Relaxed structures: C2/m Ga2O3(100) on Pnma CaSc2O4(100)

2 cells of Ga2O3(100) on 1 of CaSc2O4(100), with [010] along [010]; the film is strained by +3.3% and −4.4% in the plane and +0.9% along its normal. The learned potential PET-MAD placed the film on the substrate, for up to three pairs of terminations. DFT then relaxed up to 6 Å on each side of the interface, with the rest of the substrate held and the rest of the film rigid, and the same atoms of each slab alone.

The interface (8 Ca, 32 Ga, 80 O and 16 Sc atoms), relaxed in r2SCAN+rVV10:
136
Lattice="3.1395 0 0 0 11.1033 0 0 0 56" pbc="T T F"
Ca 2.359 9.276 6.962
O 0.787 7.644 7.1
O 0.787 10.876 7.665
O 2.355 4.758 8.271
Sc 2.355 6.735 8.26
Sc 2.354 1.167 8.368
O 0.785 2.292 8.835
O 2.356 8.765 9.225
Sc 0.786 4.314 9.464
O 0.788 6.429 9.718
Sc 0.787 9.883 9.813
O 2.355 0.263 10.14
O 2.354 3.622 10.939
Ca 0.784 1.822 11.306
Ca 2.356 7.175 11.341
O 0.785 9.201 11.729
O 0.785 5.813 12.503
O 2.355 0.845 12.92
Sc 2.355 4.363 12.92
Sc 2.355 9.858 13.007
O 0.785 3.153 13.479
O 2.355 7.95 13.87
Sc 0.785 1.245 14.342
Sc 0.785 6.74 14.429
O 0.785 10.259 14.429
O 2.355 5.29 14.846
O 2.355 1.916 15.636
Ca 0.785 3.852 15.977
Ca 2.355 9.404 16.083
O 0.785 7.467 16.423
O 0.785 10.842 17.213
Sc 2.355 1.189 17.631
O 2.355 4.707 17.631
Sc 2.355 6.797 17.718
O 0.785 2.398 18.189
O 2.355 8.705 18.581
Sc 0.785 4.306 19.053
O 0.785 6.396 19.14
Sc 0.785 9.915 19.139
O 2.355 0.261 19.557
O 2.355 3.639 20.344
Ca 0.785 1.644 20.696
Ca 2.355 7.352 20.74
O 0.785 9.177 21.111
O 0.786 5.812 21.908
O 2.355 0.895 22.349
Sc 2.355 4.341 22.27
Sc 2.355 9.857 22.557
O 0.786 3.206 22.909
O 2.355 7.862 23.191
Sc 0.785 6.751 23.679
Sc 0.786 1.163 23.777
O 0.785 10.303 23.754
O 2.355 5.351 24.296
O 2.356 1.936 25.066
Ca 0.786 3.87 25.145
O 0.786 0.226 26.906
Ga 2.356 1.437 26.95
O 0.786 8.138 26.948
O 0.788 5.665 27.002
O 0.787 2.774 27.146
Ga 2.356 6.959 27.24
Ga 0.786 9.784 27.873
Ga 0.787 4.224 28.213
O 2.355 9.744 28.906
O 2.356 1.41 28.974
O 2.357 4.311 29.137
O 2.356 6.963 29.113
Ga 0.786 1.422 29.929
Ga 0.786 6.992 30.104
Ga 2.356 9.704 30.903
O 0.787 2.935 30.969
Ga 2.357 4.061 31.023
O 0.786 8.558 30.985
O 0.787 5.486 31.145
O 0.787 11.055 31.069
O 2.356 4.37 32.925
O 2.356 9.921 32.925
Ga 0.787 0.215 33.073
O 2.357 1.353 33.053
Ga 0.787 5.767 33.073
O 2.357 6.905 33.053
Ga 2.356 2.887 34.023
Ga 2.356 8.439 34.023
O 0.787 0.044 35.011
O 0.786 2.904 35.017
O 0.787 5.596 35.011
O 0.786 8.456 35.017
Ga 2.357 0.061 36.005
Ga 2.357 5.612 36.005
O 2.355 1.595 36.975
Ga 0.786 2.733 36.955
O 2.355 7.147 36.975
Ga 0.786 8.285 36.955
O 2.357 4.13 37.102
O 2.357 9.681 37.102
O 0.787 2.976 38.923
O 0.787 8.528 38.923
Ga 2.357 4.373 39.07
O 0.787 5.511 39.05
Ga 2.357 9.925 39.07
O 0.787 11.063 39.05
Ga 0.786 1.494 40.021
Ga 0.786 7.045 40.021
O 2.356 1.511 41.014
O 2.357 4.202 41.009
O 2.356 7.062 41.014
O 2.357 9.754 41.009
Ga 0.788 4.219 42.002
Ga 0.788 9.771 42.002
O 0.786 0.202 42.972
Ga 2.355 1.34 42.953
O 0.786 5.753 42.972
Ga 2.355 6.891 42.953
O 0.787 2.736 43.099
O 0.787 8.288 43.099
O 2.357 1.611 44.909
O 2.357 7.163 44.909
O 2.356 4.11 45.014
O 2.356 9.662 45.014
Ga 0.786 2.979 45.09
Ga 0.786 8.53 45.09
Ga 2.357 0.103 45.944
Ga 2.357 5.655 45.944
O 0.787 0.13 46.906
O 0.787 5.682 46.906
O 0.788 2.864 47.052
O 0.788 8.416 47.052
Ga 2.357 2.88 48.073
Ga 2.357 8.431 48.073
Ga 0.786 0.112 48.798
Ga 0.786 5.663 48.798
O 2.359 1.322 49.049
O 2.355 4.448 49.029
O 2.359 6.874 49.049
O 2.355 9.999 49.029

The strained slab of C2/m Ga2O3(100) alone (32 Ga and 48 O atoms), relaxed in r2SCAN+rVV10:
80
Lattice="3.1395 0 0 0 11.1033 0 0 0 35.84" pbc="T T F"
O 0.788 0.228 6.892
O 0.788 2.658 6.911
O 0.788 5.779 6.892
O 0.788 8.209 6.911
Ga 2.358 1.44 7.131
Ga 2.358 6.992 7.131
Ga 0.788 4.223 7.871
Ga 0.788 9.775 7.871
O 2.358 4.239 8.889
O 2.358 9.79 8.889
O 2.358 1.422 9.021
O 2.358 6.974 9.021
Ga 0.788 1.448 9.981
Ga 0.788 7 9.981
O 0.788 2.992 10.913
Ga 2.358 4.125 10.852
O 0.788 8.543 10.913
Ga 2.358 9.677 10.852
O 0.788 5.492 11.022
O 0.788 11.044 11.022
O 2.357 4.368 12.833
O 2.357 9.92 12.833
Ga 0.788 0.213 12.98
O 2.358 1.352 12.96
Ga 0.788 5.765 12.98
O 2.358 6.904 12.96
Ga 2.357 2.886 13.931
Ga 2.357 8.437 13.931
O 0.788 0.042 14.919
O 0.787 2.903 14.924
O 0.788 5.594 14.919
O 0.787 8.454 14.924
Ga 2.358 0.059 15.912
Ga 2.358 5.611 15.912
O 2.356 1.594 16.882
Ga 0.787 2.732 16.863
O 2.356 7.146 16.882
Ga 0.787 8.283 16.863
O 2.358 4.128 17.009
O 2.358 9.68 17.009
O 0.788 2.975 18.83
O 0.788 8.527 18.83
Ga 2.358 4.372 18.977
O 0.788 5.51 18.958
Ga 2.358 9.923 18.977
O 0.788 11.062 18.958
Ga 0.787 1.492 19.928
Ga 0.787 7.044 19.928
O 2.357 1.509 20.921
O 2.358 4.2 20.916
O 2.357 7.061 20.921
O 2.358 9.752 20.916
Ga 0.789 4.218 21.91
Ga 0.789 9.769 21.91
O 0.787 0.2 22.879
Ga 2.356 1.338 22.86
O 0.787 5.752 22.879
Ga 2.356 6.89 22.86
O 0.788 2.735 23.007
O 0.788 8.286 23.007
O 2.358 1.61 24.816
O 2.358 7.161 24.816
O 2.357 4.109 24.921
O 2.357 9.661 24.921
Ga 0.787 2.977 24.997
Ga 0.787 8.529 24.997
Ga 2.358 0.102 25.852
Ga 2.358 5.654 25.852
O 0.788 0.129 26.813
O 0.788 5.68 26.813
O 0.789 2.863 26.959
O 0.789 8.414 26.959
Ga 2.358 2.878 27.981
Ga 2.358 8.43 27.981
Ga 0.788 0.11 28.705
Ga 0.788 5.662 28.705
O 2.356 4.446 28.937
O 2.356 9.998 28.937
O 2.36 1.321 28.956
O 2.36 6.872 28.956
